Relaxed point defects in CdMg3Se4 (Pmn21)

Each is one defect in a periodic cell, named by the atoms that it adds and removes. Nearby atoms may have rearranged, and its site needn't be the most stable one. Unless it was free, the lattice is the bulk crystal's, which may come from another functional.

One Se vacancy (Cd8Mg24Se31), relaxed in r2SCAN+rVV10:
63
Lattice="8.4629 7.3266 -6.8656 16.9258 0 -13.7313 -16.9258 -14.6532 0" pbc="T T T"
Se 16.987 1.249 -18.143
Se 8.432 -6.126 -17.913
Cd 12.71 -1.223 -17.158
Cd 4.217 -8.563 -17.149
Mg 18.99 2.419 -17.117
Mg 10.492 -4.927 -17.009
Se 2.154 -12.185 -14.555
Se 6.488 -4.91 -14.558
Se 8.441 -1.312 -14.591
Se 14.741 2.427 -14.64
Se 16.924 6.023 -14.579
Se 4.222 -8.546 -14.488
Se 12.617 -1.312 -14.491
Cd 9.208 -5.671 -14.047
Mg 4.335 -6.083 -13.751
Mg 6.314 -2.496 -13.752
Cd -0.018 -13.44 -13.707
Mg 2.116 -9.781 -13.662
Mg 10.492 -2.579 -13.746
Mg 12.67 1.176 -13.741
Mg 14.784 4.851 -13.75
Se -2.097 -9.807 -11.175
Se 4.241 -6.056 -11.169
Se 6.377 -2.472 -11.17
Se 10.523 -2.508 -11.183
Se 12.686 1.265 -11.163
Se 2.056 -9.852 -11.064
Se -0.022 -6.123 -11.073
Se 8.44 1.198 -11.051
Mg 6.416 -4.921 -10.372
Mg -0.033 -8.567 -10.298
Mg 2.113 -4.895 -10.318
Cd 4.208 -1.251 -10.298
Mg 8.454 -1.255 -10.295
Mg 10.567 2.432 -10.287
Cd 12.672 6.116 -10.298
Mg -2.142 -12.208 -10.24
Se 8.434 6.054 -7.779
Se -6.283 -12.206 -7.713
Se 2.151 -4.875 -7.74
Se -2.165 -4.821 -7.701
Se 0.065 -1.082 -7.685
Se 6.199 2.453 -7.711
Se -4.239 -8.509 -7.629
Se 4.197 -1.208 -7.638
Mg -6.369 -9.764 -6.898
Cd -0.011 -6.119 -6.85
Mg 2.066 -2.446 -6.882
Mg -2.04 -2.349 -6.889
Mg 4.091 1.226 -6.873
Cd 8.43 1.217 -6.871
Mg 6.338 4.88 -6.86
Mg -4.236 -6.069 -6.797
Se -10.526 -9.793 -4.284
Se -6.421 -9.804 -4.321
Se -2.054 -2.461 -4.309
Se 2.061 -2.485 -4.302
Se 4.192 1.303 -4.312
Se -4.297 -6.026 -4.196
Mg 0.014 -1.15 -3.51
Mg -10.598 -12.209 -3.419
Mg -8.46 -8.567 -3.364
Mg -2.13 -4.867 -3.421
